Relaxed structures from a DFT study of a vacancy of O next to interstitial H in HfZrO4 (Pc); polar orthorhombic phase, Hf and Zr in alternate (001) planes, at a 3-fold site of O

They can include metastable forms, forms that only their symmetry keeps from distorting, and reference structures, such as a clean host or a free molecule. Many lattices were held, and may come from another functional. Learned potentials proposed many of the starting structures, and made any amorphous part.

A supercell with the defect (1 H, 16 Hf, 63 O and 16 Zr atoms, charge +1), relaxed in r2SCAN:
96
Lattice="10.5309 0 -0.0159 -0.0154 5.0511 10.1562 5.2654 -10.1022 -0.008" pbc="T T T"
Hf 5.364 -8.967 0.031
Hf 10.708 -8.925 -0.016
Hf 8.122 -6.136 0.013
Hf 5.449 -3.886 -0.009
Hf 2.817 -1.164 0.002
Hf 8.053 -1.187 -0.007
O 11.965 -5.238 1.236
O 9.322 -4.861 1.235
O 6.695 -5.222 1.265
O 4.065 -4.866 1.26
O 1.414 -0.186 1.252
O 6.684 -0.181 1.255
O 4.053 0.194 1.252
O 9.31 0.178 1.26
O 5.975 -7.921 1.754
O 11.216 -7.933 1.796
O 8.584 -7.218 1.776
O 13.864 -7.231 1.78
O 5.945 -2.882 1.806
O 11.216 -2.898 1.805
O 3.312 -2.159 1.809
O 8.575 -2.162 1.814
Zr 5.113 -6.235 2.534
Zr 10.381 -6.236 2.528
Zr 13.013 -3.871 2.524
Zr 5.104 -1.181 2.533
Zr 10.373 -1.202 2.541
Zr 2.475 1.182 2.533
Zr 7.73 1.187 2.542
Zr 7.73 -3.853 2.553
O 6.483 -5.237 3.814
O 11.762 -5.247 3.797
O 3.859 -4.863 3.821
O 9.125 -4.868 3.796
O 1.222 -0.189 3.813
O 6.487 -0.193 3.813
O 3.854 0.188 3.811
O 9.119 0.186 3.808
O 7.16 -7.912 4.337
O 9.801 -7.248 4.341
O 15.065 -7.25 4.331
O 12.435 -2.863 4.35
O 12.432 -7.914 4.358
O 7.171 -2.87 4.384
O 4.541 -2.191 4.368
O 9.798 -2.196 4.36
Hf 8.068 -6.238 5.046
Hf 13.339 -6.227 5.061
Hf 5.424 -3.882 5.078
Hf 10.71 -3.884 5.052
Hf 2.802 -1.172 5.072
Hf 8.064 -1.169 5.069
Hf 5.429 1.166 5.068
Hf 10.696 1.168 5.06
O 6.68 -5.263 6.323
O 11.94 -5.247 6.321
O 9.303 -4.858 6.316
O 14.582 -4.867 6.333
O 6.671 -0.191 6.331
O 11.942 -0.191 6.319
O 4.04 0.19 6.331
O 9.31 0.182 6.329
O 5.965 -2.901 6.92
O 11.2 -2.892 6.876
O 3.317 -2.169 6.892
O 8.564 -2.156 6.904
O 0.675 2.165 6.892
O 5.942 2.155 6.896
O 3.313 2.888 6.88
O 8.585 2.886 6.89
Zr 7.762 -3.911 7.53
Zr 10.364 -6.246 7.604
Zr 15.633 -6.234 7.612
Zr 12.986 -3.87 7.597
Zr 5.102 -1.187 7.599
Zr 10.367 -1.184 7.601
Zr 2.467 1.182 7.604
Zr 7.734 1.18 7.595
O 11.73 -5.24 8.883
O 6.481 -5.116 8.887
O 14.347 -4.867 8.891
O 9.09 -4.844 8.881
O 6.523 -0.245 8.901
O 11.757 -0.186 8.879
O 3.867 0.188 8.891
O 9.144 0.224 8.886
H 7.181 -2.825 9.44
O 12.416 -2.845 9.421
O 4.581 -2.201 9.438
O 9.727 -2.206 9.422
O 1.889 2.226 9.417
O 7.167 2.17 9.432
O 4.535 2.866 9.446
O 9.811 2.892 9.454
Hf 13.338 -1.17 10.134
Hf 10.716 1.189 10.132

A supercell with the defect (1 H, 16 Hf, 63 O and 16 Zr atoms, charge +1), relaxed in HSE06:
96
Lattice="10.5309 0 -0.0159 -0.0154 5.0511 10.1562 5.2654 -10.1022 -0.008" pbc="T T T"
Hf 5.359 -8.967 0.041
Hf 10.706 -8.919 -0.006
Hf 13.353 -6.225 -0.011
Hf 8.125 -6.135 0.026
Hf 5.449 -3.881 0.002
Hf 10.732 -3.856 -0.015
Hf 2.818 -1.17 0.013
Hf 8.051 -1.193 0.003
O 11.98 -5.225 1.243
O 9.337 -4.875 1.241
O 6.71 -5.206 1.273
O 4.079 -4.879 1.268
O 1.424 -0.174 1.256
O 6.695 -0.168 1.261
O 4.064 0.183 1.258
O 9.32 0.166 1.268
O 5.987 -7.903 1.737
O 11.229 -7.917 1.783
O 8.597 -7.232 1.766
O 13.876 -7.248 1.767
O 5.958 -2.863 1.793
O 11.229 -2.881 1.793
O 3.325 -2.175 1.797
O 8.588 -2.179 1.801
Zr 5.11 -6.239 2.544
Zr 10.378 -6.24 2.539
Zr 13.011 -3.868 2.534
Zr 5.099 -1.181 2.542
Zr 2.469 1.185 2.538
Zr 7.726 -3.848 2.565
Zr 10.369 -1.207 2.552
Zr 7.726 1.19 2.551
O 6.466 -5.224 3.817
O 11.746 -5.233 3.8
O 3.843 -4.875 3.824
O 9.109 -4.881 3.799
O 1.205 -0.176 3.814
O 6.471 -0.18 3.816
O 3.836 0.177 3.812
O 9.103 0.173 3.812
O 7.149 -7.899 4.318
O 12.422 -7.902 4.341
O 9.792 -7.258 4.328
O 15.055 -7.261 4.316
O 12.425 -2.851 4.335
O 9.788 -2.208 4.344
O 7.16 -2.858 4.368
O 4.531 -2.201 4.353
Hf 8.066 -6.245 5.053
Hf 13.338 -6.232 5.071
Hf 5.422 -3.877 5.087
Hf 10.71 -3.878 5.063
Hf 2.802 -1.177 5.081
Hf 8.063 -1.173 5.079
Hf 5.427 1.171 5.078
Hf 10.694 1.172 5.069
O 6.694 -5.25 6.327
O 11.951 -5.234 6.328
O 9.314 -4.869 6.325
O 14.594 -4.878 6.34
O 6.683 -0.179 6.339
O 11.954 -0.178 6.325
O 4.052 0.177 6.338
O 9.321 0.17 6.336
O 5.979 -2.886 6.909
O 11.213 -2.874 6.865
O 3.331 -2.185 6.88
O 8.578 -2.174 6.889
O 0.688 2.182 6.879
O 5.955 2.172 6.883
O 3.326 2.871 6.866
O 8.597 2.87 6.877
Zr 7.762 -3.914 7.535
Zr 10.36 -6.249 7.614
Zr 15.629 -6.236 7.62
Zr 12.982 -3.866 7.607
Zr 5.098 -1.191 7.61
Zr 10.362 -1.186 7.611
Zr 2.463 1.183 7.613
Zr 7.73 1.182 7.604
O 11.713 -5.227 8.886
O 6.463 -5.103 8.884
O 9.074 -4.858 8.883
O 14.332 -4.879 8.894
O 6.511 -0.234 8.907
O 11.743 -0.173 8.88
O 3.853 0.176 8.894
O 9.131 0.215 8.89
H 7.179 -2.817 9.425
O 12.409 -2.834 9.407
O 4.574 -2.214 9.422
O 9.72 -2.214 9.408
O 1.881 2.237 9.402
O 7.158 2.181 9.417
O 4.527 2.854 9.43
O 9.803 2.882 9.438

A supercell with the defect (1 H, 16 Hf, 63 O and 16 Zr atoms, charge +1), relaxed in PBEsol:
96
Lattice="10.5309 0 -0.0159 -0.0154 5.0511 10.1562 5.2654 -10.1022 -0.008" pbc="T T T"
Hf 5.364 -8.967 0.031
Hf 10.708 -8.925 -0.017
Hf 8.124 -6.132 0.014
Hf 2.818 -1.164 0.001
Hf 8.054 -1.188 -0.007
O 11.965 -5.237 1.244
O 9.321 -4.861 1.243
O 6.694 -5.221 1.273
O 4.064 -4.866 1.268
O 1.413 -0.185 1.26
O 6.683 -0.18 1.263
O 4.053 0.194 1.26
O 9.309 0.177 1.268
O 5.979 -7.916 1.75
O 11.22 -7.929 1.792
O 8.588 -7.221 1.773
O 13.868 -7.235 1.777
O 5.95 -2.876 1.802
O 11.221 -2.893 1.802
O 3.317 -2.162 1.806
O 8.58 -2.167 1.81
Zr 5.11 -6.233 2.534
Zr 10.378 -6.235 2.527
Zr 13.011 -3.871 2.523
Zr 5.101 -1.179 2.532
Zr 10.371 -1.2 2.539
Zr 2.472 1.181 2.531
Zr 7.728 1.186 2.541
Zr 7.727 -3.854 2.552
O 6.48 -5.237 3.818
O 11.76 -5.247 3.801
O 3.856 -4.862 3.824
O 9.123 -4.868 3.799
O 1.22 -0.19 3.816
O 6.485 -0.194 3.817
O 3.851 0.189 3.814
O 9.117 0.186 3.811
O 7.16 -7.914 4.331
O 9.801 -7.246 4.335
O 15.065 -7.248 4.326
O 12.436 -2.865 4.344
O 12.432 -7.916 4.352
O 7.171 -2.872 4.378
O 4.541 -2.189 4.361
O 9.798 -2.194 4.353
Hf 8.068 -6.239 5.044
Hf 13.34 -6.228 5.061
Hf 5.425 -3.882 5.077
Hf 10.711 -3.883 5.051
Hf 2.804 -1.173 5.072
Hf 8.065 -1.17 5.068
Hf 5.429 1.165 5.068
Hf 10.696 1.167 5.059
O 6.679 -5.263 6.329
O 11.939 -5.246 6.329
O 9.304 -4.86 6.323
O 14.581 -4.867 6.341
O 6.672 -0.19 6.34
O 11.942 -0.19 6.327
O 4.042 0.188 6.34
O 9.31 0.18 6.336
O 5.97 -2.898 6.916
O 11.205 -2.887 6.872
O 3.323 -2.174 6.89
O 8.569 -2.161 6.9
O 0.68 2.169 6.889
O 5.946 2.16 6.893
O 3.317 2.884 6.876
O 8.59 2.881 6.887
Zr 7.759 -3.913 7.529
Zr 10.361 -6.244 7.603
Zr 15.631 -6.233 7.61
Zr 12.983 -3.871 7.596
Zr 5.101 -1.187 7.601
Zr 10.364 -1.183 7.6
Zr 2.464 1.18 7.604
Zr 7.731 1.179 7.594
O 11.728 -5.241 8.887
O 6.479 -5.118 8.889
O 14.344 -4.866 8.893
O 9.088 -4.843 8.884
O 6.521 -0.244 8.905
O 11.755 -0.187 8.883
O 3.865 0.188 8.894
O 9.143 0.227 8.89
H 7.177 -2.831 9.429
O 12.415 -2.846 9.415
O 4.58 -2.2 9.433
O 9.724 -2.205 9.415
O 1.89 2.223 9.412
O 7.168 2.168 9.427
O 4.535 2.868 9.44
O 9.812 2.894 9.448
Hf 13.339 -1.17 10.134
Hf 5.434 1.166 10.147
Hf 10.718 1.191 10.131

A supercell with the defect (1 H, 16 Hf, 63 O and 16 Zr atoms, charge +1), relaxed in RPBE:
96
Lattice="10.5309 0 -0.0159 -0.0154 5.0511 10.1562 5.2654 -10.1022 -0.008" pbc="T T T"
Hf 5.374 -8.961 0.018
Hf 8.114 -6.148 -0.004
O 11.948 -5.253 1.232
O 9.302 -4.851 1.231
O 6.678 -5.238 1.259
O 4.048 -4.851 1.256
O 1.403 -0.197 1.251
O 6.672 -0.195 1.252
O 4.041 0.205 1.251
O 9.299 0.193 1.254
O 5.971 -7.928 1.767
O 11.207 -7.945 1.813
O 8.574 -7.213 1.787
O 13.854 -7.218 1.799
O 5.935 -2.895 1.826
O 11.204 -2.912 1.826
O 8.566 -2.151 1.833
O 3.301 -2.148 1.831
Zr 5.109 -6.229 2.521
Zr 10.375 -6.232 2.514
Zr 7.727 -3.859 2.539
Zr 13.01 -3.878 2.512
Zr 5.102 -1.179 2.522
Zr 10.371 -1.198 2.528
Zr 2.474 1.175 2.524
Zr 7.729 1.183 2.531
O 6.495 -5.254 3.805
O 11.774 -5.266 3.786
O 9.137 -4.853 3.785
O 3.871 -4.848 3.81
O 1.234 -0.206 3.804
O 6.499 -0.21 3.802
O 3.866 0.201 3.802
O 9.132 0.201 3.796
O 15.085 -7.229 4.343
O 9.82 -7.227 4.354
O 7.193 -2.894 4.4
O 12.458 -2.889 4.366
O 4.564 -2.169 4.386
O 9.82 -2.173 4.376
O 1.916 2.167 4.361
O 7.188 2.164 4.381
Hf 8.068 -6.236 5.038
Hf 10.711 -3.887 5.04
Hf 13.341 -6.227 5.051
Hf 5.427 -3.885 5.069
Hf 2.804 -1.173 5.063
Hf 8.065 -1.168 5.057
Hf 5.43 1.163 5.057
Hf 10.697 1.166 5.05
O 6.666 -5.274 6.324
O 11.924 -5.262 6.318
O 14.567 -4.854 6.329
O 9.291 -4.847 6.312
O 6.657 -0.204 6.327
O 11.927 -0.205 6.317
O 4.025 0.203 6.328
O 9.295 0.195 6.325
O 5.953 -2.914 6.944
O 11.188 -2.904 6.894
O 3.305 -2.158 6.914
O 8.548 -2.141 6.928
O 5.931 2.143 6.916
O 0.664 2.155 6.912
O 3.301 2.899 6.901
O 8.576 2.897 6.91
Zr 7.759 -3.909 7.528
Zr 10.36 -6.242 7.593
Zr 15.631 -6.228 7.602
Zr 12.982 -3.876 7.584
Zr 5.098 -1.184 7.588
Zr 10.363 -1.181 7.588
Zr 2.462 1.176 7.593
Zr 7.731 1.175 7.584
O 11.743 -5.257 8.873
O 6.498 -5.131 8.883
O 14.361 -4.85 8.879
O 9.1 -4.827 8.875
O 6.53 -0.26 8.888
O 11.764 -0.205 8.87
O 3.875 0.203 8.88
O 9.151 0.233 8.877
O 12.435 -2.867 9.435
H 7.191 -2.849 9.449
O 9.737 -2.196 9.43
O 7.189 2.147 9.447
O 1.91 2.199 9.433
O 4.602 -2.176 9.454
O 4.555 2.889 9.462
O 9.834 2.914 9.469
Hf 10.695 -3.879 10.131
Hf 13.339 -1.17 10.123
Hf 5.434 1.164 10.136
Hf 10.714 1.185 10.124
Hf 2.802 3.886 10.149
Hf 8.042 3.866 10.138
